Relaxed structures: Fm-3m ErSb(100) on P213 RuSi(100)

5 cells of ErSb(100) on 4 of RuSi(100), with [031] along [010]; the film is strained by −2.8% and −2.8% in the plane and +0.6% along its normal. The learned potential PET-MAD placed the film on the substrate, for up to three pairs of terminations. DFT then relaxed up to 6 Å on each side of the interface, with the rest of the substrate held and the rest of the film rigid, and the same atoms of each slab alone.

The interface (20 Er, 80 Ru, 20 Sb and 80 Si atoms), relaxed in r2SCAN+rVV10:
200
Lattice="9.4023 0 0 0 9.4023 0 0 0 48" pbc="T T F"
Ru 0.489 2.013 7.152
Ru 5.19 2.013 7.152
Si 2.884 2.802 7.183
Si 7.585 2.802 7.183
Ru 0.489 6.714 7.152
Ru 5.19 6.714 7.152
Si 2.884 7.503 7.183
Si 7.585 7.503 7.183
Si 0.423 4.338 7.879
Si 5.124 4.338 7.879
Si 0.423 9.039 7.879
Si 5.124 9.039 7.879
Ru 2.851 0.481 8.034
Ru 7.552 0.481 8.034
Ru 2.851 5.182 8.034
Ru 7.552 5.182 8.034
Si 4.277 1.938 9.373
Si 8.978 1.938 9.373
Ru 1.84 2.915 9.367
Ru 6.542 2.915 9.367
Si 4.277 6.639 9.373
Si 8.978 6.639 9.373
Ru 1.84 7.616 9.367
Ru 6.542 7.616 9.367
Si 1.954 0.434 10.247
Si 6.655 0.434 10.247
Si 1.954 5.135 10.247
Si 6.655 5.135 10.247
Ru 4.151 4.15 10.386
Ru 8.852 4.15 10.386
Ru 4.151 8.851 10.386
Ru 8.852 8.851 10.386
Ru 0.548 1.786 11.605
Ru 5.249 1.786 11.605
Ru 0.548 6.488 11.605
Ru 5.249 6.488 11.605
Si 2.766 2.766 11.758
Si 7.468 2.766 11.758
Si 2.766 7.467 11.758
Si 7.468 7.467 11.758
Si 0.413 4.288 12.578
Si 5.114 4.288 12.578
Si 0.413 8.99 12.578
Si 5.114 8.99 12.578
Ru 2.915 0.565 12.729
Ru 7.616 0.565 12.729
Ru 2.915 5.266 12.729
Ru 7.616 5.266 12.729
Ru 1.786 2.915 13.951
Ru 6.487 2.915 13.951
Ru 1.786 7.616 13.951
Ru 6.487 7.616 13.951
Si 4.288 1.938 14.103
Si 8.99 1.938 14.103
Si 4.288 6.639 14.103
Si 8.99 6.639 14.103
Si 1.938 0.413 14.928
Si 6.639 0.413 14.928
Si 1.938 5.114 14.928
Si 6.639 5.114 14.928
Ru 4.136 4.136 15.08
Ru 8.838 4.136 15.08
Ru 4.136 8.838 15.08
Ru 8.838 8.838 15.08
Ru 0.565 1.786 16.301
Ru 5.266 1.786 16.301
Ru 0.565 6.487 16.301
Ru 5.266 6.487 16.301
Si 2.763 2.763 16.453
Si 7.465 2.763 16.453
Si 2.763 7.465 16.453
Si 7.465 7.465 16.453
Si 0.413 4.288 17.279
Si 5.114 4.288 17.279
Si 0.413 8.99 17.279
Si 5.114 8.99 17.279
Ru 2.915 0.565 17.431
Ru 7.616 0.565 17.431
Ru 2.915 5.266 17.431
Ru 7.616 5.266 17.431
Ru 1.786 2.915 18.652
Ru 6.487 2.915 18.652
Ru 1.786 7.616 18.652
Ru 6.487 7.616 18.652
Si 4.288 1.938 18.804
Si 8.99 1.938 18.804
Si 4.288 6.639 18.804
Si 8.99 6.639 18.804
Si 1.938 0.413 19.629
Si 6.639 0.413 19.629
Si 1.938 5.114 19.629
Si 6.639 5.114 19.629
Ru 4.136 4.136 19.781
Ru 8.838 4.136 19.781
Ru 4.136 8.838 19.781
Ru 8.838 8.838 19.781
Ru 0.565 1.786 21.002
Ru 5.266 1.786 21.002
Ru 0.565 6.487 21.002
Ru 5.266 6.487 21.002
Si 2.763 2.763 21.154
Si 7.465 2.763 21.154
Si 2.763 7.465 21.154
Si 7.465 7.465 21.154
Si 0.413 4.288 21.98
Si 5.114 4.288 21.98
Si 0.413 8.99 21.98
Si 5.114 8.99 21.98
Ru 2.915 0.565 22.132
Ru 7.616 0.565 22.132
Ru 2.915 5.266 22.132
Ru 7.616 5.266 22.132
Ru 1.786 2.915 23.353
Ru 6.487 2.915 23.353
Ru 1.786 7.616 23.353
Ru 6.487 7.616 23.353
Si 4.288 1.938 23.505
Si 8.99 1.938 23.505
Si 4.288 6.639 23.505
Si 8.99 6.639 23.505
Si 1.943 0.416 24.328
Si 6.635 0.413 24.335
Si 1.935 5.114 24.327
Si 6.63 5.121 24.334
Ru 4.145 4.137 24.46
Ru 8.83 4.142 24.479
Ru 4.153 8.838 24.476
Ru 8.836 8.823 24.467
Ru 0.541 1.778 25.682
Ru 5.267 1.794 25.693
Ru 0.557 6.494 25.699
Ru 5.256 6.495 25.71
Si 2.746 2.778 25.834
Si 2.77 7.479 25.84
Si 7.459 2.764 25.854
Si 7.426 7.511 25.892
Si 0.448 8.961 26.64
Ru 2.922 0.588 26.743
Si 5.095 4.249 26.683
Si 0.389 4.269 26.685
Ru 2.897 5.256 26.737
Si 5.12 9.009 26.736
Ru 7.601 0.546 26.765
Ru 7.585 5.279 26.798
Ru 1.761 2.842 28.038
Ru 6.503 2.829 28.074
Ru 1.847 7.513 28.072
Ru 6.431 7.582 28.15
Si 9.043 6.567 28.17
Si 8.907 1.957 28.294
Si 4.234 6.643 28.257
Si 4.252 1.96 28.363
Si 1.686 0.536 28.716
Si 1.77 5.12 28.826
Si 6.348 5.142 28.83
Si 6.581 0.515 28.969
Ru 8.954 8.88 29.008
Ru 4.091 4.306 29.128
Ru 8.811 4.339 29.249
Ru 3.978 9.063 29.263
Sb 7.63 6.412 30.908
Sb 1.829 8.289 30.914
Er 2.724 1.804 31.168
Er 6.415 3.433 31.222
Er 4.739 7.069 31.247
Sb 5.434 0.566 31.434
Sb 9.303 2.778 31.429
Er 8.38 9.374 31.513
Er 1.001 5.483 31.585
Sb 3.717 4.432 31.708
Sb 2.733 1.698 34.446
Er 7.451 6.392 34.449
Sb 4.639 7.336 34.42
Er 5.553 0.754 34.479
Er 9.323 2.67 34.461
Sb 6.512 3.573 34.455
Er 1.83 8.316 34.454
Sb 8.398 9.217 34.519
Er 3.706 4.515 34.568
Sb 0.874 5.502 34.568
Sb 5.566 0.765 37.508
Sb 9.327 2.646 37.508
Sb 3.685 4.526 37.508
Sb 7.446 6.407 37.508
Sb 1.805 8.287 37.508
Er 2.745 1.704 37.607
Er 6.506 3.585 37.607
Er 0.865 5.465 37.607
Er 4.626 7.346 37.607
Er 8.387 9.226 37.607
Er 5.563 0.765 40.515
Er 9.324 2.646 40.515
Er 3.683 4.526 40.515
Er 7.444 6.407 40.515
Er 1.802 8.287 40.515
Sb 2.744 1.705 40.835
Sb 6.505 3.586 40.835
Sb 0.864 5.466 40.835
Sb 4.625 7.346 40.835
Sb 8.386 9.227 40.835

The strained slab of Fm-3m ErSb(100) alone (20 Er and 20 Sb atoms), relaxed in r2SCAN+rVV10:
40
Lattice="9.4023 0 0 0 9.4023 0 0 0 23.04" pbc="T T F"
Sb 5.592 0.782 6.77
Sb 9.353 2.662 6.77
Sb 3.712 4.543 6.769
Sb 7.473 6.423 6.77
Sb 1.831 8.304 6.77
Er 2.772 1.722 7.054
Er 6.533 3.603 7.054
Er 0.891 5.483 7.054
Er 4.652 7.364 7.054
Er 8.413 9.244 7.054
Er 5.593 0.782 9.933
Er 9.354 2.662 9.933
Er 3.712 4.543 9.933
Er 7.473 6.423 9.933
Er 1.832 8.304 9.933
Sb 2.772 1.722 10.046
Sb 6.533 3.603 10.047
Sb 0.892 5.483 10.047
Sb 4.653 7.364 10.046
Sb 8.414 9.244 10.047
Sb 5.593 0.782 13.022
Sb 9.354 2.663 13.022
Sb 3.712 4.543 13.022
Sb 7.473 6.423 13.022
Sb 1.832 8.304 13.022
Er 2.772 1.721 13.121
Er 6.533 3.602 13.121
Er 0.892 5.482 13.121
Er 4.653 7.363 13.121
Er 8.414 9.243 13.121
Er 5.59 0.782 16.029
Er 9.351 2.662 16.029
Er 3.71 4.543 16.029
Er 7.471 6.423 16.029
Er 1.829 8.304 16.029
Sb 2.771 1.722 16.349
Sb 6.532 3.602 16.349
Sb 0.891 5.483 16.349
Sb 4.652 7.363 16.349
Sb 8.413 9.244 16.349
